Relaxed point defects in V4SSe3 (P-6m2)

Each is one defect in a periodic cell, named by the atoms that it adds and removes. Nearby atoms may have rearranged, and its site needn't be the most stable one. Unless it was free, the lattice is the bulk crystal's, which may come from another functional.

One V vacancy (S12Se36V47, net moment 2 μB), relaxed in r2SCAN:
95
Lattice="0 -12.5183 0 -11.3473 6.2592 0 11.3473 -12.5183 -11.9984" pbc="T T T"
S 1.886 -19.782 -11.985
S 5.67 -19.78 -11.992
S 9.457 -19.782 -11.993
S 0 -16.657 -11.986
S 7.57 -16.656 -11.994
S 1.89 -13.523 -11.993
S 5.677 -13.521 -11.992
S 9.461 -13.523 -11.985
S 3.777 -10.397 -11.994
V 9.435 -21.929 -10.605
V 7.564 -18.777 -10.597
V 3.763 -18.736 -10.585
V 1.912 -15.67 -10.604
V 5.677 -15.651 -10.604
V 9.489 -15.66 -10.597
V 0 -12.51 -10.604
V 3.783 -12.517 -10.597
V 7.584 -12.477 -10.584
V 1.858 -9.401 -10.597
V 5.67 -9.391 -10.604
V 0 -6.252 -10.514
Se 7.563 -20.907 -9.053
Se 1.871 -17.777 -9.063
Se 0 -14.649 -9.067
Se 3.784 -14.647 -9.053
Se 7.575 -14.64 -9.068
Se 0 -8.372 -9.064
Se 3.772 -8.381 -9.068
Se -1.871 -5.259 -9.063
Se 5.667 -17.772 -9.048
Se -1.89 -11.507 -9.043
Se 1.89 -11.507 -9.043
Se 5.68 -11.513 -9.048
V 1.877 -15.683 -7.538
V 5.675 -15.646 -7.53
V -3.789 -12.519 -7.529
V 0 -12.52 -7.527
V 3.788 -12.518 -7.529
V 5.673 -9.387 -7.53
V -1.876 -9.341 -7.524
V 1.875 -9.342 -7.524
V -3.74 -6.257 -7.534
V 3.739 -6.257 -7.535
V -1.877 -3.165 -7.538
Se 3.772 -16.653 -5.988
Se -1.89 -13.522 -6.008
Se 1.89 -13.522 -6.008
Se 5.682 -13.519 -6.008
Se -3.781 -10.385 -6.004
Se 0 -10.381 -5.992
Se 3.781 -10.385 -6.004
Se -1.871 -7.262 -5.994
Se 1.872 -7.262 -5.995
Se 5.665 -7.26 -6.008
Se -3.772 -4.134 -5.988
Se 0 -4.141 -5.982
V -0.001 -6.282 -4.572
V 1.858 -15.633 -4.475
V -3.784 -12.518 -4.473
V 0 -12.524 -4.466
V 3.784 -12.518 -4.474
V -5.677 -9.386 -4.471
V -1.91 -9.373 -4.461
V 1.91 -9.372 -4.462
V -3.757 -6.304 -4.495
V 3.757 -6.304 -4.495
V -5.67 -3.126 -4.471
V -1.858 -3.115 -4.474
Se -5.662 -5.262 -2.95
Se -1.88 -5.263 -2.958
Se 1.879 -5.263 -2.958
Se -1.89 -11.515 -2.939
Se 1.89 -11.515 -2.94
Se -7.57 -8.385 -2.943
Se -3.791 -8.39 -2.923
Se 0 -8.378 -2.947
Se -7.556 -2.131 -2.923
Se -3.778 -2.126 -2.942
Se 0 -2.11 -2.913
Se -5.685 0.997 -2.95
V 0 -12.508 -1.359
V -5.686 -9.391 -1.393
V -1.886 -9.389 -1.39
V -7.563 -6.264 -1.389
V -3.777 -6.254 -1.392
V 0 -6.268 -1.407
V -9.461 -3.13 -1.39
V -5.662 -3.132 -1.393
V -1.895 -3.132 -1.391
V -7.571 0.005 -1.392
V -3.784 -0.005 -1.389
V -9.453 3.126 -1.392
S -3.793 -10.39 -0.015
S 0 -4.15 -0.019
S -7.555 -4.131 -0.015
